Relaxed surfaces of RbV3O8 (P21/m)

Miller indices refer to the conventional cell with roughly a = 5.0 Å, b = 8.4 Å, c = 7.9 Å, beta = 82.5°. A slab's termination, or an adsorbate's site, needn't be the most stable one. Unless it was free, the lattice is the bulk crystal's, which may come from another functional.

A (001) slab (32 O, 4 Rb and 12 V atoms), relaxed in r2SCAN:
48
Lattice="5.0101 0 0 0 8.4249 0 0 0 30.6856" pbc="T T F"
Rb 2.391 6.319 8.218
O 4.987 4.763 8.802
O 4.987 7.875 8.802
O 0.156 2.106 9.422
O 2.87 0.836 9.664
O 2.87 3.377 9.664
V 4.538 0.465 9.96
V 4.538 3.747 9.96
V 2.057 2.106 10.838
O 1.834 6.319 10.87
O 0.902 0.737 11.354
O 0.902 3.476 11.354
O 4.107 4.961 11.44
O 4.107 7.677 11.44
O 3.124 2.106 12.012
V 2.968 6.319 11.991
V 0.492 4.675 12.825
V 0.492 7.963 12.825
O 2.16 5.052 13.188
O 2.16 7.585 13.188
O 4.849 6.319 13.38
O 4.996 0.529 13.964
O 4.996 3.683 13.964
Rb 2.637 2.106 14.86
Rb 3.34 6.319 15.826
O 0.981 4.742 16.722
O 0.981 7.896 16.722
O 1.129 2.106 17.305
O 3.817 0.84 17.498
O 3.817 3.373 17.498
V 0.475 0.462 17.86
V 0.475 3.75 17.86
V 3.009 2.106 18.695
O 2.853 6.319 18.674
O 1.87 0.748 19.246
O 1.87 3.464 19.246
O 0.065 4.949 19.332
O 0.065 7.688 19.332
O 4.143 2.106 19.816
V 3.92 6.319 19.847
V 1.439 4.678 20.726
V 1.439 7.96 20.726
O 3.107 5.048 21.022
O 3.107 7.589 21.022
O 0.811 6.319 21.264
O 0.99 0.55 21.884
O 0.99 3.662 21.884
Rb 3.586 2.106 22.468

A (101) slab (48 O, 6 Rb and 18 V atoms), relaxed in r2SCAN:
72
Lattice="8.4249 0 0 0 8.8502 0 0 0 28.2184" pbc="T T F"
O 2.106 5.858 7.535
O 4.965 7.1 7.9
O 7.672 7.1 7.9
Rb 2.106 2.398 8.227
O 4.359 4.413 8.194
O 8.279 4.413 8.194
V 0.481 5.88 8.326
V 3.732 5.88 8.326
V 6.319 7.89 8.83
O 2.106 8.31 8.881
O 5.074 0.504 9.19
O 7.564 0.504 9.19
O 0.863 6.091 9.993
O 3.35 6.091 9.993
O 6.319 7.185 10.247
V 2.106 7.568 10.281
O 0.509 2.307 10.653
O 3.703 2.307 10.653
V 4.691 1.049 10.772
V 7.946 1.049 10.772
O 6.319 1.833 11.118
O 0.735 8.419 11.129
O 3.478 8.419 11.129
Rb 6.319 4.644 11.373
Rb 2.106 4.17 12.383
O 2.106 7.022 12.647
O 4.965 0.44 12.66
O 7.673 0.44 12.66
V 0.46 7.797 12.979
V 3.752 7.797 12.979
O 4.742 6.548 13.053
O 7.895 6.548 13.053
O 2.106 1.392 13.269
V 6.319 1.416 13.449
O 5.055 2.868 13.609
O 7.583 2.868 13.609
O 0.842 8.271 14.61
O 3.37 8.271 14.61
V 2.106 0.873 14.77
O 6.319 0.897 14.95
V 4.673 3.342 15.239
V 7.965 3.342 15.239
O 0.53 4.591 15.165
O 3.683 4.591 15.165
O 0.752 1.849 15.558
O 3.46 1.849 15.558
O 6.319 4.117 15.571
Rb 6.319 6.969 15.836
Rb 2.106 6.495 16.845
O 2.106 0.456 17.101
O 4.947 2.72 17.09
O 7.69 2.72 17.09
V 0.479 1.24 17.447
V 3.734 1.24 17.447
O 4.721 8.832 17.566
O 7.916 8.832 17.566
V 6.319 3.571 17.937
O 2.106 3.954 17.971
O 5.075 5.048 18.226
O 7.562 5.048 18.226
O 0.861 1.784 19.028
O 3.351 1.784 19.028
O 6.319 2.829 19.338
V 2.106 3.249 19.388
V 4.693 5.259 19.892
V 7.944 5.259 19.892
O 0.146 6.726 20.025
O 4.066 6.726 20.025
Rb 6.319 8.741 19.992
O 0.753 4.039 20.318
O 3.46 4.039 20.318
O 6.319 5.281 20.684

A (010) slab (32 O, 4 Rb and 12 V atoms), relaxed in r2SCAN:
48
Lattice="5.0101 0 0 0.9671 7.8728 0 0 0 31.8265" pbc="T T F"
O 4.886 3.448 7.305
O 4.304 0.798 8.206
V 0.328 2.265 8.28
O 2.066 2.139 8.377
Rb 3.039 4.804 9.29
O 3.098 7.53 9.397
V 3.035 0.951 9.483
O 4.837 2.731 9.886
O 4.182 0.507 10.922
O 2.162 2.038 10.894
O 0.913 5.725 10.906
V 0.549 1.813 11.419
V 5.485 6.795 12.004
O 0.906 0.247 12.449
O 3.83 6.455 12.393
O 5.236 2.887 12.556
O 1.126 6.093 13.612
V 3.034 7.521 13.781
O 3.14 0.815 13.868
Rb 2.75 3.679 13.882
O 3.836 6.219 14.903
O 0.895 0.045 15.159
V 5.525 6.497 15.293
O 4.933 2.603 15.668
O 1.044 5.27 16.158
V 0.452 1.375 16.533
O 5.082 7.828 16.668
O 2.141 1.654 16.923
Rb 3.227 4.193 17.944
V 2.943 0.352 18.046
O 2.838 7.058 17.958
O 4.851 1.78 18.215
O 0.741 4.986 19.27
O 2.147 1.417 19.434
O 5.072 7.626 19.378
V 0.492 1.078 19.822
V 5.429 6.06 20.408
O 5.065 2.148 20.921
O 3.815 5.835 20.932
O 1.795 7.366 20.904
O 1.14 5.141 21.94
V 2.942 6.922 22.343
O 2.879 0.343 22.43
Rb 2.938 3.069 22.536
O 3.911 5.734 23.45
V 5.649 5.607 23.547
O 1.673 7.075 23.621
O 1.091 4.425 24.521

A (011) slab (32 O, 4 Rb and 12 V atoms), relaxed in r2SCAN:
48
Lattice="5.0101 0 0 0.9671 11.5308 0 0 0 26.3335" pbc="T T F"
O 3.33 0.347 7.81
O 2.162 10.159 7.923
O 4.998 7.724 8.024
Rb 1.562 4.6 8.642
O 1.04 1.211 8.735
O 3.944 2.978 8.696
V 4.334 1.404 8.82
V 3.011 11.095 8.844
V 4.504 7.917 9.507
O 2.838 7.383 9.593
O 4.178 9.851 9.66
O 5.144 6.336 10.29
O 3.848 0.726 10.353
O 2.124 11.027 10.614
O 0.876 8.652 10.72
V 5.525 10.523 10.897
O 2.845 5.575 11.328
V 2.042 7.323 11.306
O 5.014 4.003 11.617
V 4.521 5.515 11.808
O 3.114 8.142 12.147
Rb 2.256 2.22 12.16
O 5.197 10.619 12.461
O 0.886 6.684 12.623
O 4.124 5.627 13.711
O 4.823 1.692 13.873
O 1.896 4.169 14.186
Rb 2.754 10.091 14.173
V 5.499 6.796 14.525
O 5.006 8.308 14.716
V 2.968 4.988 15.027
O 2.165 6.736 15.006
V 4.495 1.789 15.437
O 4.134 3.659 15.613
O 2.886 1.284 15.72
O 0.195 0.055 15.981
O 4.876 5.975 16.043
O 0.832 2.46 16.673
O 2.172 4.928 16.74
V 0.506 4.394 16.826
V 1.999 1.217 17.489
V 5.686 10.908 17.513
O 1.066 9.333 17.638
O 3.97 11.101 17.599
Rb 3.448 7.712 17.692
O 5.022 4.587 18.31
O 2.848 2.153 18.41
O 0.713 0.434 18.523

A (120) slab (64 O, 8 Rb and 24 V atoms), relaxed in r2SCAN with the first 42 atoms held:
96
Lattice="7.9319 0 0 -1.2217 13.0342 0 0 0 29.3184" pbc="T T F"
O 1.944 9.145 12.44
O 5.921 4.736 12.457
V 5.845 9.174 12.502
O 6.345 12.928 12.689
V 7.021 6.273 12.805
O 5.377 2.135 12.858
V 1.476 2.191 12.897
Rb 3.142 6.198 12.869
O -0.681 10.408 13.034
O -0.54 8.072 13.07
O 2.555 3.311 13.247
V 6.456 3.254 13.207
Rb 3.568 12.282 13.235
V -0.31 12.207 13.299
O 0.365 5.552 13.416
O 2.011 0.71 13.647
V 0.865 9.305 13.602
O 4.766 9.335 13.664
O 0.07 2.513 14.201
O 5.921 6.364 14.378
O 1.332 10.909 14.399
O 5.989 3.777 14.92
O 1.4 8.322 14.94
O -0.681 12.172 15.117
O 6.532 0.942 15.671
O 2.555 5.35 15.654
V 6.456 5.38 15.717
O 6.956 9.133 15.903
V 7.631 2.478 16.019
Rb 3.753 2.403 16.083
V 0.865 11.431 16.111
O 4.766 11.375 16.072
O -0.07 6.613 16.249
O 0.07 4.278 16.284
Rb 4.179 8.488 16.45
V 5.845 12.494 16.421
V 0.3 8.413 16.513
O 1.944 12.551 16.461
O 0.976 1.758 16.63
V 1.476 5.511 16.816
O 5.377 5.541 16.878
O 1.4 9.95 16.861
O 5.932 0.842 7.764
O 5.016 11.178 8.35
O 6.921 6.493 8.534
O -0.468 9.743 8.847
Rb 3.802 2.398 9.005
V 5.171 12.984 9.031
O 1.6 6.901 9.241
O 1.223 12.87 9.21
O 5.163 8.542 9.269
O 0.853 4.191 9.384
V 0.339 5.942 9.432
Rb 2.358 9.916 9.43
V 6.052 10.278 9.4
O -0.067 1.282 9.534
O 4.503 5.988 9.749
O 6.263 3.413 9.78
V 5.679 7.034 9.91
O 6.686 11.971 9.972
V -0.198 2.931 10.109
O 5.264 0.131 10.179
V 1.398 0.035 10.393
O -0.485 6.307 10.956
O 1.863 1.639 11.194
O 5.373 10.151 11.173
O 5.426 7.562 11.7
O 0.772 12.107 11.739
O -0.08 3.026 11.894
O -0.531 11.66 17.424
O 6.549 2.579 17.579
O 1.895 7.123 17.618
O 6.679 0.013 18.124
O 1.948 4.534 18.145
O -0.126 8.379 18.363
V 7.144 1.616 18.925
O 3.279 1.52 19.14
V -0.413 11.754 19.21
O 0.635 2.715 19.346
V 1.642 7.652 19.409
O 1.058 11.273 19.539
O 2.818 8.697 19.569
O 0.678 0.369 19.784
V 1.269 4.408 19.918
Rb 4.963 4.769 19.888
V 6.982 8.744 19.887
O 6.468 10.495 19.934
O 2.158 6.144 20.05
O 6.098 1.816 20.109
O 5.721 7.784 20.077
V 2.15 1.702 20.288
Rb 3.52 12.287 20.313
O -0.143 4.943 20.471
O 0.4 8.192 20.784
O 2.305 3.508 20.968
O 2.61 0.81 21.554

A (102) slab (64 O, 8 Rb and 24 V atoms), relaxed in r2SCAN:
96
Lattice="8.4249 0 0 0 11.9974 0 0 0 27.9572" pbc="T T F"
O 4.963 8.806 7.733
O 7.674 8.806 7.733
O 2.106 7.537 7.821
O 5.086 11.403 8.022
O 7.552 11.403 8.022
O 2.106 10.261 8.15
V 6.319 9.947 8.268
V 0.48 7.833 8.551
V 3.733 7.833 8.551
O 0.479 1.675 8.707
O 3.734 1.675 8.707
Rb 6.319 4.267 8.735
O 4.373 6.39 8.929
O 8.264 6.39 8.929
V 4.686 0.527 9.268
V 7.952 0.527 9.268
O 6.319 1.391 9.297
Rb 2.106 4.096 9.663
V 2.106 10.148 9.714
O 6.319 9.843 9.848
O 0.854 8.646 10.017
O 3.358 8.646 10.017
O 0.734 11.269 10.168
O 3.478 11.269 10.168
O 5.059 3.291 11.244
O 7.578 3.291 11.244
O 4.957 0.684 11.255
O 7.681 0.684 11.255
O 2.106 1.819 11.458
V 6.319 1.858 11.623
Rb 6.319 7.962 11.882
O 0.518 5.465 12.007
O 3.694 5.465 12.007
O 2.106 10.571 12.121
V 0.462 11.411 12.104
V 3.75 11.411 12.104
V 4.674 4.339 12.577
V 7.964 4.339 12.577
O 6.319 5.187 12.58
O 4.743 10.291 12.657
O 7.895 10.291 12.657
Rb 2.106 7.816 12.859
V 2.106 1.872 13.044
O 6.319 1.936 13.21
O 0.846 0.483 13.433
O 3.366 0.483 13.433
O 0.748 3.082 13.422
O 3.464 3.082 13.422
O 4.96 4.479 14.535
O 7.677 4.479 14.535
O 5.059 7.078 14.524
O 7.579 7.078 14.524
O 2.106 5.625 14.747
V 6.319 5.689 14.913
Rb 6.319 11.742 15.098
O 0.53 9.267 15.3
O 3.682 9.267 15.3
O 2.106 2.374 15.377
V 0.461 3.222 15.381
V 3.751 3.222 15.381
O 6.319 8.987 15.837
V 4.675 8.148 15.853
V 7.963 8.148 15.853
O 4.731 2.096 15.95
O 7.907 2.096 15.95
Rb 2.106 11.596 16.075
V 2.106 5.703 16.334
O 6.319 5.742 16.499
O 0.847 4.27 16.713
O 3.366 4.27 16.713
O 0.744 6.877 16.703
O 3.468 6.877 16.703
O 4.947 8.289 17.789
O 7.691 8.289 17.789
O 5.067 10.912 17.94
O 7.571 10.912 17.94
O 2.106 9.716 18.109
V 6.319 9.411 18.244
Rb 6.319 3.465 18.294
O 2.106 6.17 18.66
V 0.473 7.034 18.689
V 3.739 7.034 18.689
O 0.161 1.171 19.029
O 4.052 1.171 19.029
Rb 2.106 3.294 19.222
O 4.691 5.886 19.251
O 7.946 5.886 19.251
V 4.692 11.726 19.406
V 7.945 11.726 19.406
V 2.106 9.612 19.689
O 6.319 9.298 19.808
O 0.873 8.156 19.935
O 3.339 8.156 19.935
O 6.319 0.024 20.136
O 0.751 10.753 20.224
O 3.462 10.753 20.224

A (110) slab (48 O, 6 Rb and 18 V atoms), relaxed in r2SCAN with the first 30 atoms held:
72
Lattice="7.9319 0 0 -0.6108 9.783 0 0 0 29.8403" pbc="T T F"
O 2.555 6.964 12.232
V 6.456 7.013 12.281
O -0.07 8.352 12.379
O 0.07 6.158 13.179
V 1.476 7.498 13.277
O 5.377 7.546 13.325
V 7.631 4.372 13.521
O 1.942 9.274 13.503
Rb 3.753 4.322 13.605
O 6.532 2.806 13.697
O 0.54 0.92 13.766
O 0.976 3.892 14.334
V 2.087 0.547 14.948
O 5.988 0.481 14.93
O 3.166 1.719 14.911
V 7.067 1.653 14.892
O 2.011 7.009 14.864
O 6.532 4.974 14.977
O -0.365 8.091 15.506
O 0.681 1.28 16.074
O 2.011 9.177 16.144
Rb 4.79 7.661 16.235
O 6.6 2.709 16.338
V 0.911 7.611 16.32
O 3.166 4.437 16.515
V 7.067 4.485 16.564
O 0.54 5.825 16.661
O 0.681 3.631 17.462
V 2.087 4.97 17.559
O 5.988 5.019 17.608
O 2.365 9.18 8.203
O -0.32 8.488 8.523
V 1.068 9.649 9.015
O 1.541 1.62 9.081
O 6.096 5.678 9.106
O -0.113 3.589 9.362
Rb 3.21 6.605 9.5
V 7.011 7.141 9.491
O 2.455 3.995 10.205
O 0.297 6.495 10.323
V 1.282 2.933 10.357
O 5.422 3.227 10.426
V 6.58 4.309 10.365
O 5.93 7.808 10.71
O 1.429 9.36 10.654
O 7.469 0.763 11.229
O 1.884 1.857 11.691
O 0.008 3.834 11.746
Rb 4.711 0.566 11.923
O 5.947 5.38 11.872
V 0.855 0.38 12.031
V 0.367 1.82 17.81
Rb 4.443 1.634 17.917
O 2.596 6.603 17.969
O 7.269 0.343 18.149
O 0.603 8.149 18.095
O 1.684 1.437 18.611
O 2.613 4.175 19.13
O 7.113 2.624 19.187
O 3.121 8.757 19.415
O 0.314 5.488 19.517
V 1.962 7.674 19.475
V 7.261 9.05 19.483
O 6.088 7.988 19.635
V 1.531 4.842 20.35
Rb 5.333 5.378 20.34
O 0.724 8.394 20.478
O 2.447 6.306 20.734
O 7.612 0.58 20.759
V 7.475 2.334 20.825
O 0.931 3.495 21.317
O 6.178 2.803 21.637

A (100) slab (48 O, 6 Rb and 18 V atoms), relaxed in r2SCAN:
72
Lattice="7.9319 0 0 0 8.4249 0 0 0 31.6237" pbc="T T F"
O 1.389 2.106 8.105
O 2.873 4.501 8.127
O 2.873 8.136 8.127
V 1.659 0.466 8.82
V 1.659 3.746 8.82
O 0.342 4.958 9.098
O 0.342 7.679 9.098
V 0.062 6.319 10.242
O 2.254 0.864 10.393
O 7.705 2.106 10.387
O 2.254 3.349 10.393
Rb 4.027 6.319 10.645
Rb 4.9 2.106 11.215
O 6.796 5.076 11.248
O 1.302 6.319 11.234
O 6.796 7.561 11.248
V 1.068 2.106 11.304
O 0.697 0.73 12.444
O 0.697 3.483 12.444
V 7.178 4.698 12.892
V 7.178 7.94 12.892
O 2.675 2.106 13.028
O 3.287 4.752 13.118
O 3.287 7.886 13.118
O 6.066 0.524 13.439
O 6.066 3.688 13.439
O 6.662 6.319 13.606
V 2.184 0.451 13.705
V 2.184 3.762 13.705
O 0.742 4.969 14.205
O 0.742 7.669 14.205
O 0.27 2.106 15.232
O 2.648 0.837 15.339
O 2.648 3.376 15.339
V 0.331 6.319 15.388
Rb 4.4 6.319 15.637
Rb 5.365 2.106 15.986
V 1.502 2.106 16.236
O 7.116 5.049 16.285
O 7.116 7.588 16.285
O 1.562 6.319 16.391
O 1.09 0.756 17.419
O 1.09 3.456 17.419
V 7.58 4.663 17.919
V 7.58 7.974 17.919
O 3.102 2.106 18.018
O 3.698 4.737 18.185
O 3.698 7.901 18.185
O 6.477 0.539 18.506
O 6.477 3.673 18.506
O 7.089 6.319 18.595
V 2.586 0.485 18.731
V 2.586 3.727 18.731
O 1.136 4.942 19.179
O 1.136 7.695 19.179
V 0.764 6.319 20.319
O 2.969 0.864 20.376
O 0.531 2.106 20.39
O 2.969 3.349 20.376
Rb 4.864 6.319 20.408
Rb 5.737 2.106 20.978
O 7.511 5.076 21.231
O 2.059 6.319 21.237
O 7.511 7.561 21.231
V 1.77 2.106 21.382
O 1.49 0.746 22.526
O 1.49 3.467 22.526
V 0.173 4.679 22.803
V 0.173 7.959 22.803
O 6.892 0.289 23.497
O 6.892 3.924 23.497
O 0.444 6.319 23.519

A (12-1) slab (64 O, 8 Rb and 24 V atoms), relaxed in r2SCAN with the first 38 atoms held:
96
Lattice="9.8847 0 0 3.8256 11.6048 0 0 0 27.5888" pbc="T T F"
V 4.459 0.308 11.681
O 8.409 3.676 11.86
O 7.507 9.12 12.238
O 9.559 10.858 12.234
V 10.684 3.233 12.328
V 11.314 6.781 12.316
O 9.37 7.167 12.315
O 10.399 5.066 12.377
V 8.455 5.452 12.376
V 9.086 9 12.364
O 10.21 1.375 12.458
O 2.377 3.113 12.454
O 11.361 8.557 12.832
V 1.6 0.32 13.011
O 4.81 10.459 13.118
O 3.544 0.34 13.396
O 2.704 6.286 13.399
O 5.075 4.064 13.744
Rb 7.381 1.832 13.806
O 7.839 5.424 13.845
Rb 5.533 7.656 13.783
O 10.21 3.203 14.19
O 9.37 9.148 14.193
O 11.93 10.634 14.471
V 11.314 9.169 14.578
O 1.553 0.932 14.757
O 10.537 6.376 15.135
O 2.704 8.114 15.131
V 3.829 0.488 15.225
V 4.459 4.037 15.213
O 2.515 4.422 15.212
O 3.544 2.322 15.273
V 1.6 2.708 15.273
V 2.23 6.256 15.261
O 5.407 0.369 15.351
O 7.181 10.236 15.355
O 4.506 5.813 15.729
V 8.455 9.181 15.908
Rb 11.203 7.198 8.02
O 9.011 9.475 7.98
O 1.758 4.239 8.233
O 4.064 8.552 8.244
O 9.298 2.819 8.328
O 8.516 6.023 8.331
O 2.219 1.519 8.604
O 5.667 6.388 8.739
V 1.058 2.902 8.771
O 6.268 10.014 9.019
V 5.306 8.227 9.24
V 7.272 6.113 9.344
V 8.3 9.528 9.397
V 2.002 0.028 9.575
O 7.171 4.151 9.568
O 7.335 7.961 9.591
O 4.249 11.587 9.663
O 8.283 11.277 9.972
V 8.385 3.045 10.052
O 7.744 1.613 10.271
O 10.44 3.131 10.471
O 9.567 9.037 10.527
O 4.708 8.205 10.743
O 11.893 6.772 10.827
Rb 12.194 10.251 10.837
Rb 4.468 4.556 10.901
O 2.473 0.353 11.284
O 7.267 5.998 11.253
O 5.059 1.78 11.596
O 7.855 7.708 15.992
O 5.647 3.49 16.336
O 10.441 9.136 16.305
Rb 8.447 4.932 16.687
O 8.206 1.284 16.845
O 1.021 2.717 16.762
Rb 4.546 10.843 16.752
O 3.347 0.451 17.061
O 2.474 6.357 17.118
O 5.17 7.875 17.318
V 4.53 6.444 17.536
O 8.457 9.816 17.616
O 12.491 9.507 17.926
O 5.579 1.527 17.997
O 5.743 5.338 18.021
V 10.913 9.46 18.014
V 5.642 3.376 18.245
V 8.44 11.565 18.192
V 7.608 1.262 18.349
O 10.471 11.079 18.57
O 7.248 3.101 18.849
V 11.856 6.587 18.818
O 10.695 7.97 18.985
O 8.85 0.937 19.345
O 4.398 3.466 19.258
O 3.616 6.669 19.261
O 11.156 5.249 19.356
O 3.904 0.014 19.609
Rb 1.711 2.291 19.569

A (111) slab (48 O, 6 Rb and 18 V atoms), relaxed in r2SCAN with the first 28 atoms held:
72
Lattice="8.8502 0 0 2.2887 9.5311 0 0 0 27.7928" pbc="T T F"
O 0.449 1.023 11.579
O 8.266 5.744 11.889
O 2.873 3.788 11.964
V 9.708 6.934 12.331
O 10.69 8.508 12.275
O 6.555 3.803 12.616
O 4.583 8.518 12.712
O 9.299 3.436 12.855
O 8.266 7.969 13.067
V 3.338 9.433 13.099
V 7.801 4.638 13.156
Rb 4.695 1.616 13.376
O 1.833 1.507 13.582
O 10.233 6.234 13.656
O 7.467 1.214 14.137
O 7.017 5.94 14.211
Rb 4.156 5.831 14.416
V 1.05 2.81 14.637
V 7.801 7.545 14.694
O 2.873 9.009 14.726
O 8.401 4.011 14.938
O 6.555 8.461 15.08
O 2.295 3.644 15.176
V 7.992 0.513 15.461
O 9.299 8.47 15.518
O 5.977 3.66 15.829
O 0.584 1.704 15.903
O 8.401 6.424 16.214
O 2.119 8.103 7.829
O 2.047 0.954 8.149
O 9.107 6.083 8.508
V 3.028 9.378 8.637
O 2.858 5.693 8.902
O 4.669 0.86 8.998
V 10.374 6.833 9.092
O 8.281 0.858 9.239
V 3.331 1.692 9.267
O 3.793 3.392 9.426
Rb 6.806 3.473 9.637
O 3.54 8.549 9.916
O 0.942 3.275 10.201
O 9.425 8.144 10.157
V 3.284 4.846 10.478
Rb 6.464 7.918 10.611
V 7.784 0.123 10.836
O 2.881 1.412 10.896
O 4.667 5.516 10.914
O 1.84 6.13 10.98
O 6.512 0.966 11.304
V 1.484 2.64 11.559
V 7.366 4.808 16.234
O 2.338 6.481 16.489
O 7.01 1.317 16.813
O 4.183 1.931 16.879
O 5.969 6.036 16.897
V 9.917 7.325 16.956
Rb 4.675 9.06 17.182
V 5.566 2.601 17.315
O 7.908 4.172 17.591
O 10.564 8.834 17.636
O 7.599 8.43 17.876
Rb 2.044 3.974 18.156
O 5.058 4.055 18.367
V 5.52 5.755 18.526
O 9.419 6.589 18.554
V 7.327 0.614 18.7
O 4.182 6.587 18.795
O 5.993 1.754 18.891
V 8.111 7.6 19.156
O 8.594 1.364 19.285
O 6.804 6.494 19.644
O 9.02 8.875 19.963

A (131) slab (80 O, 10 Rb and 30 V atoms), relaxed in r2SCAN with the first 48 atoms held:
120
Lattice="8.8502 0 0 -1.984 15.8032 0 0 0 27.5438" pbc="T T F"
V 0.858 1.318 11.64
V 1.239 4.44 11.616
V -0.934 12.396 11.582
O 7.45 10.806 12.128
Rb 0.422 8.219 12.27
O 1.383 0.05 12.439
O 1.84 2.71 12.376
O -0.006 5.041 12.408
O 5.162 5.693 12.374
O 6.411 8.023 12.394
O 6.417 13.288 12.442
O 0.311 12.851 12.466
O 3.194 7.491 12.729
O 5.026 10.057 12.726
O 2.283 10.494 12.702
O 8.266 1.848 12.794
O 4.583 2.5 12.76
O 2.737 4.831 12.792
O 5.033 15.322 12.774
Rb 2.172 15.125 12.898
O 3.993 12.539 13.039
V 3.72 6.224 13.528
V 3.338 3.101 13.551
V 3.528 10.948 13.586
V 7.801 0.669 13.992
V 5.627 8.625 13.958
V 5.435 13.35 14.016
O 5.162 7.035 14.504
Rb 6.983 4.449 14.646
O 2.873 1.922 14.75
O 6.555 1.27 14.784
O 4.122 4.252 14.77
O 6.872 9.08 14.842
O 4.129 9.517 14.818
O 5.961 12.083 14.815
O 6.417 14.743 14.752
O 0.905 3.721 15.105
O 2.737 6.286 15.102
O -0.006 6.723 15.078
O 2.744 11.551 15.15
O 0.311 14.533 15.136
O 0.449 1.06 15.168
O 3.993 13.881 15.17
Rb -0.117 11.355 15.274
O 1.705 8.768 15.415
V 1.431 2.453 15.904
V -0.934 15.134 15.927
V 1.239 7.178 15.962
O 2.256 1.772 7.611
O 2.962 6.755 7.937
O 0.381 10.159 7.91
O 7.282 12.165 7.927
O 6.379 14.718 7.881
O 8.501 2.539 7.996
O 4.162 9.263 8.026
O 1.545 4.392 8.267
O 0.226 14.634 8.275
Rb 0.021 7.232 8.362
V -1.347 13.82 8.511
V 2.75 0.517 8.662
V 1.049 2.81 8.689
O 4.126 4.236 8.757
V -0.727 10.838 8.847
O 4.322 0.559 8.954
V 3.048 5.402 9.016
V 3.589 8.184 9.086
Rb 2.845 11.639 9.079
O 2.233 8.794 9.756
O 7.328 9.619 9.78
O 1.854 1.216 10.017
Rb 6.293 2.688 9.954
O 4.118 6.499 10.076
O 0.044 11.817 10.067
O 6.853 6.325 10.319
O -1.619 13.795 10.288
O 0.474 3.267 10.411
O 1.771 5.573 10.438
O 5.006 8.634 10.43
O 5.351 11.315 10.406
O 4.481 14.272 10.4
O 8.286 0.5 10.688
V 5.925 10.016 11.113
V 5.608 6.875 11.166
V 5.764 14.711 11.22
V 3.391 4.863 16.324
V 3.23 9.558 16.431
V 3.547 12.699 16.378
O 2.853 3.27 16.856
O 1.815 0.504 17.133
O 4.674 5.302 17.144
O 3.804 8.259 17.138
O 4.149 10.94 17.114
O -1.466 14.001 17.106
O 2.302 13.249 17.225
O 1.924 5.779 17.256
O 0.435 2.554 17.527
O 0.26 7.757 17.477
O 5.037 13.075 17.468
Rb 4.846 1.083 17.59
O 1.827 9.955 17.764
O 6.922 10.779 17.788
Rb 6.31 7.935 18.465
V 5.566 11.39 18.458
V 6.107 14.172 18.528
O 6.816 3.211 18.59
V 1.031 8.736 18.697
O 5.029 15.338 18.787
V 1.24 0.961 18.855
V 8.389 3.254 18.882
V 1.651 5.754 19.032
Rb 0.283 12.342 19.182
O 0.078 4.939 19.269
O -1.24 15.182 19.277
O 2.638 1.231 19.547
O 4.992 10.311 19.518
O 1.873 7.409 19.617
O -0.076 9.415 19.634
O 6.193 12.819 19.607
O 2.776 4.856 19.663
O 0.033 1.998 19.932

A (130) slab (80 O, 10 Rb and 30 V atoms), relaxed in r2SCAN with the first 48 atoms held:
120
Lattice="7.9319 0 0 -1.8325 17.1327 0 0 0 29.3642" pbc="T T F"
O 0.178 17.115 12.444
O 2.555 2.612 12.538
V 6.456 2.564 12.489
Rb 3.142 5.519 12.709
V 7.021 5.605 12.66
O 0.789 11.547 12.696
O 0.721 14.189 12.65
O 1.944 8.494 12.841
V 5.845 8.512 12.907
O 0.365 4.782 13.125
O 0.07 1.65 13.326
O -0.54 7.323 13.258
O -1.292 15.295 13.593
O -0.681 9.623 13.661
O 6.345 12.163 13.794
V 0.865 8.434 14.012
O 4.766 8.452 14.078
O 5.921 5.399 14.223
Rb 3.568 11.427 14.21
O 5.989 2.756 14.269
V -0.31 11.341 14.259
O 4.155 14.333 14.381
V 0.255 14.381 14.43
O 4.7 16.963 14.475
O 0.789 12.785 14.889
V 5.234 15.367 14.934
O 1.333 15.415 14.983
V 7.631 1.275 15.106
O 1.4 7.217 15.142
O 1.332 9.859 15.095
Rb 3.753 1.189 15.154
O 2.555 4.164 15.286
V 6.456 4.182 15.353
O 0.976 0.453 15.57
O 0.07 2.993 15.703
O -1.151 14.453 15.771
O -0.681 10.965 16.038
O -0.07 5.293 16.107
O 6.956 7.833 16.24
V 1.476 4.104 16.457
O 5.377 4.122 16.524
O 6.532 1.069 16.668
V 0.3 7.011 16.704
Rb 4.179 7.097 16.656
O 4.768 15.559 16.714
O 4.766 10.003 16.826
V 0.865 10.051 16.876
O 5.31 12.633 16.921
O 2.803 0.242 7.981
O 0.13 0.996 8.547
O 0.833 6.695 8.539
Rb 3.377 3.631 8.63
O 0.295 3.988 8.801
O 6.071 6.151 8.937
V 1.71 0.247 9.137
O 5.924 2.587 9.09
O -0.801 9.602 9.245
V 7.493 2.457 9.322
V -0.173 5.708 9.266
O 4.849 11.348 9.27
O 4.683 14.124 9.385
O 4.658 8.628 9.625
Rb 2.068 9.975 9.928
O 3.522 6.194 9.955
V 4.916 7.016 10.019
V 5.916 10.252 10.07
O -0.029 15.977 10.147
O 2.149 1.527 10.237
O 1.198 12.822 10.359
V 5.122 12.924 10.367
O -1.217 11.633 10.893
O -0.07 5.94 10.952
O -0.131 2.379 11.08
O -1.347 13.974 11.225
Rb 2.839 15.496 11.179
O 5.603 16.477 11.441
O 4.013 12.823 11.544
V 0.193 12.772 11.587
O 5.44 7.042 11.74
O 5.325 9.687 11.802
V -1.025 15.65 11.789
O 5.371 1.533 11.989
V 1.497 1.554 12.01
O 5.977 4.201 11.977
O 1.344 8.415 17.388
O 1.95 11.083 17.376
V 5.824 11.062 17.355
O 1.996 2.929 17.562
O 1.881 5.574 17.624
V -1.418 14.099 17.575
O 1.476 16.926 17.82
V 5.296 16.977 17.777
O -0.114 13.271 17.923
O -1.097 15.774 18.14
Rb 2.65 14.252 18.186
O -0.48 10.236 18.284
O -0.54 6.676 18.412
O 0.606 0.983 18.471
V 0.366 16.824 18.997
O 4.29 16.927 19.005
O 5.172 11.089 19.127
O 5.517 13.771 19.217
V 1.405 2.364 19.295
V 2.405 5.599 19.345
Rb 5.253 2.64 19.436
O 3.799 6.422 19.41
O 2.663 3.988 19.739
V -0.172 10.159 20.042
O 0.805 15.625 19.979
O 2.472 1.268 20.094
O 0.19 3.013 20.119
V -0.438 6.908 20.099
V 5.611 12.368 20.228
O 1.397 10.029 20.274
O 1.25 6.465 20.428
O -0.906 8.627 20.563
Rb 3.944 8.985 20.734
O 6.488 5.92 20.825
O -0.741 11.619 20.817
O 4.518 12.374 21.383
